Relaxed surfaces of Zn2Li2As8InGa5 (Pmm2)

Miller indices refer to the conventional cell with roughly a = 4.1 Å, b = 4.1 Å, c = 23.2 Å. A slab's termination, or an adsorbate's site, needn't be the most stable one. Unless it was free, the lattice is the bulk crystal's, which may come from another functional.

A (010) slab (24 As, 15 Ga, 3 In, 6 Li and 6 Zn atoms), relaxed in r2SCAN+rVV10 with the first 18 atoms held:
54
Lattice="4.0669 0 0 0 23.1005 0 0 0 24.5151" pbc="T T F"
Ga 2.033 2.888 11.24
As 0 4.269 11.24
Ga 2.033 8.43 11.24
As 0 9.819 11.24
Ga 2.033 13.984 11.24
As 0 15.36 11.24
Zn 2.033 20.049 11.24
As 0 21.586 11.24
Li 2.033 22.999 11.24
Zn 0 0.027 13.275
As 2.033 1.461 13.275
Ga 0 5.655 13.275
As 2.033 7.044 13.275
Ga 0 11.206 13.275
As 2.033 12.595 13.275
In 0 16.975 13.275
As 2.033 18.629 13.275
Li 0 20.155 13.275
As 0 15.466 6.817
Li 2.033 23.087 6.851
As 0 4.437 7.033
As 0 10.006 7.007
As 0 21.604 7.002
Zn 2.033 20.365 7.436
Ga 2.033 14.365 7.587
Ga 2.033 8.843 7.664
Ga 2.033 3.307 7.757
In 0 16.91 9.054
Zn 0 23.048 9.086
As 2.033 1.382 9.192
Ga 0 5.634 9.192
As 2.033 7.019 9.245
Ga 0 11.187 9.179
As 2.033 12.581 9.237
As 2.033 18.597 9.155
Li 0 20.155 9.174
As 0 4.22 15.243
As 0 9.766 15.258
Ga 2.033 2.835 15.379
Ga 2.033 8.374 15.351
Ga 2.033 13.924 15.378
As 0 15.343 15.355
Zn 2.033 20.018 15.398
As 0 21.525 15.392
Li 2.033 22.999 15.367
Ga 0 6.028 16.832
Zn 0 0.493 16.923
Ga 0 11.561 16.861
In 0 17.32 16.996
As 2.033 1.588 17.455
As 2.033 7.197 17.51
As 2.033 12.728 17.533
As 2.033 18.749 17.656
Li 0 20.412 17.668

A (118) slab (48 As, 30 Ga, 6 In, 12 Li and 12 Zn atoms), relaxed in r2SCAN+rVV10 with the first 36 atoms held:
108
Lattice="5.7537 0 0 -0.0178 32.6085 0 0 0 24.9173" pbc="T T F"
Zn -0.013 28.529 11.246
Li 2.879 0.056 11.306
Ga -0.009 20.481 11.35
As 4.305 22.478 11.309
Ga -0.011 24.472 11.265
As 4.303 26.497 11.253
Li 2.863 28.62 11.337
As 4.301 30.636 11.315
Zn 0.002 0.132 11.381
As 4.316 2.153 11.364
Ga -0.007 16.484 11.429
As 4.307 18.481 11.388
In 0 4.339 11.512
As 4.312 10.488 11.547
Ga -0.004 12.487 11.508
As 4.31 14.485 11.468
As 4.314 6.499 11.633
Ga -0.002 8.489 11.585
As 1.431 20.447 13.347
Ga 2.868 22.441 13.303
As 1.428 24.467 13.291
Zn 2.866 26.498 13.284
Li -0.013 30.634 13.344
As 1.442 0.122 13.402
As 1.433 16.451 13.426
Ga 2.87 18.45 13.388
Li -0.011 26.589 13.375
As 1.426 28.605 13.353
Zn 2.863 30.71 13.419
In 2.879 2.309 13.55
Ga 2.875 10.457 13.546
As 1.435 12.455 13.506
Ga 2.872 14.454 13.467
Ga 2.877 6.459 13.623
As 1.437 8.458 13.585
As 1.44 4.469 13.671
Li 2.799 0.106 6.935
Li 2.692 4.111 6.892
As 4.147 6.313 7.004
As 4.148 26.453 7.041
As 4.341 2.191 7.125
As 4.16 22.457 7.135
As 4.331 30.569 7.056
As 4.162 18.469 7.212
As 3.962 10.655 7.268
As 4.146 14.51 7.286
Zn 5.438 0.063 7.619
Ga 5.35 28.454 7.666
Zn 5.369 4.379 7.759
In 5.296 8.497 7.772
Ga 5.354 20.475 7.843
Ga 5.353 24.472 7.757
Ga 5.354 16.497 7.927
Ga 5.319 12.524 7.976
Zn 2.936 30.6 9.122
As 1.526 0.102 9.233
Zn 2.97 2.201 9.246
Ga 2.893 26.483 9.174
As 1.485 28.536 9.197
Li 0.05 2.144 9.259
As 1.489 4.225 9.305
Ga 2.909 18.475 9.342
Ga 2.902 22.474 9.263
As 1.466 24.48 9.291
Li 0.048 30.666 9.302
In 2.942 6.405 9.374
Ga 2.897 14.479 9.421
As 1.47 20.474 9.373
Ga 2.883 10.502 9.493
As 1.436 12.493 9.522
As 1.47 16.483 9.455
As 1.413 8.526 9.576
As 4.331 22.431 15.333
As 4.346 14.456 15.443
As 4.305 18.452 15.375
Ga 0.014 20.435 15.379
Zn 0.063 24.444 15.404
Li 2.889 24.517 15.419
As 4.354 26.536 15.442
Li 2.861 28.578 15.44
As 4.356 10.462 15.52
Ga 0.012 16.466 15.469
As 4.351 30.662 15.474
As 4.363 6.455 15.6
Ga 0.04 8.465 15.632
Ga 0.035 12.465 15.552
Zn 0.047 28.615 15.565
In 0.085 0.236 15.706
As 4.395 2.423 15.694
Ga 0.043 4.45 15.716
Ga 2.43 18.408 16.916
Zn 2.46 22.286 16.886
Ga 2.475 14.448 16.97
Ga 2.492 6.459 17.132
Ga 2.486 10.462 17.051
Zn 2.518 26.548 17.085
Ga 2.526 2.434 17.216
In 2.508 30.84 17.312
As 1.192 20.367 17.549
As 1.428 24.427 17.544
As 1.254 16.431 17.613
As 1.289 12.468 17.682
As 1.331 28.555 17.701
As 1.318 4.456 17.833
As 1.299 8.474 17.759
Li 5.517 22.546 17.772
Li 5.59 26.432 17.762
As 1.382 0.445 18.024

A (100) slab (24 As, 15 Ga, 3 In, 6 Li and 6 Zn atoms), relaxed in r2SCAN+rVV10 with the first 18 atoms held:
54
Lattice="4.0701 0 0 0 23.1005 0 0 0 24.5072" pbc="T T F"
As 2.035 1.515 11.237
Li 0 2.946 11.237
In 0 6.125 11.237
As 2.035 7.741 11.237
Ga 0 11.895 11.237
As 2.035 13.281 11.237
Ga 0 17.446 11.237
As 2.035 18.832 11.237
Zn 0 23.074 11.237
Li 2.035 0.102 13.27
Zn 2.035 3.052 13.27
As 0 4.472 13.27
Ga 2.035 9.117 13.27
As 0 10.506 13.27
Ga 2.035 14.67 13.27
As 0 16.057 13.27
Ga 2.035 20.213 13.27
As 0 21.639 13.27
Li 0 2.996 6.823
As 2.035 1.512 6.98
As 2.035 7.961 6.968
As 2.035 13.451 7.003
As 2.035 18.985 6.997
Zn 0 0.277 7.432
In 0 6.57 7.689
Ga 0 12.288 7.666
Ga 0 17.829 7.657
Zn 2.035 2.975 9.055
As 0 4.411 9.106
Li 2.035 0.125 9.172
Ga 2.035 9.079 9.159
Ga 2.035 14.631 9.171
Ga 2.035 20.191 9.151
As 0 21.637 9.175
As 0 10.47 9.251
As 0 16.014 9.252
As 2.035 7.667 15.245
Ga 0 11.838 15.348
As 2.035 13.231 15.257
As 2.035 18.784 15.26
As 2.035 1.477 15.393
Li 0 2.969 15.413
Ga 0 17.38 15.356
Zn 0 23.073 15.358
In 0 6.041 15.471
Ga 2.035 9.481 16.827
Ga 2.035 15.036 16.85
Ga 2.035 20.562 16.861
Zn 2.035 3.523 16.991
As 0 10.651 17.504
As 0 16.206 17.52
As 0 4.565 17.622
As 0 21.697 17.566
Li 2.035 0.345 17.659

A (011) slab (24 As, 15 Ga, 3 In, 6 Li and 6 Zn atoms), relaxed in r2SCAN+rVV10 with the first 20 atoms held:
54
Lattice="4.0669 0 0 0 23.4563 0 0 0 26.0599" pbc="T T F"
Zn 0 1.439 10.873
As 0 11.436 11.178
Ga 2.033 10.068 11.419
Li 0 21.968 11.389
As 2.033 20.465 11.654
In 0 18.836 11.941
As 0 5.97 12.141
Ga 2.033 4.609 12.381
As 2.033 14.522 12.701
Li 2.033 1.665 12.9
Ga 0 13.154 12.942
As 0 0.274 13.145
Zn 2.033 22.216 13.412
As 2.033 9.056 13.664
Ga 0 7.687 13.905
As 0 17.598 14.225
Ga 2.033 16.243 14.464
As 2.033 3.558 14.633
Zn 0 2.145 14.882
As 0 12.142 15.187
As 0 10.948 7.049
Li 0 21.466 7.137
As 2.033 19.836 7.359
Ga 2.033 9.945 7.861
As 0 5.42 7.966
In 0 18.544 8.28
As 2.033 13.942 8.5
Li 2.033 0.942 8.739
Ga 2.033 4.441 8.857
Ga 0 12.617 8.93
As 0 23.022 9.09
Zn 2.033 21.521 9.329
As 2.033 8.345 9.696
Ga 0 6.989 9.891
As 0 16.864 10.223
Ga 2.033 15.439 10.344
As 2.033 2.809 10.635
Li 0 22.716 15.404
Ga 2.033 10.714 15.501
As 2.033 21.169 15.739
As 0 6.614 16.092
In 0 19.529 16.054
Ga 2.033 5.283 16.487
Ga 0 14.044 16.56
As 2.033 15.314 16.849
Li 2.033 2.495 16.987
Zn 2.033 23.17 17.162
As 0 0.989 17.312
Ga 0 8.655 17.357
As 2.033 9.938 17.829
Ga 2.033 17.421 18.097
Zn 0 3.259 18.496
As 0 18.619 18.595
As 2.033 4.452 18.755
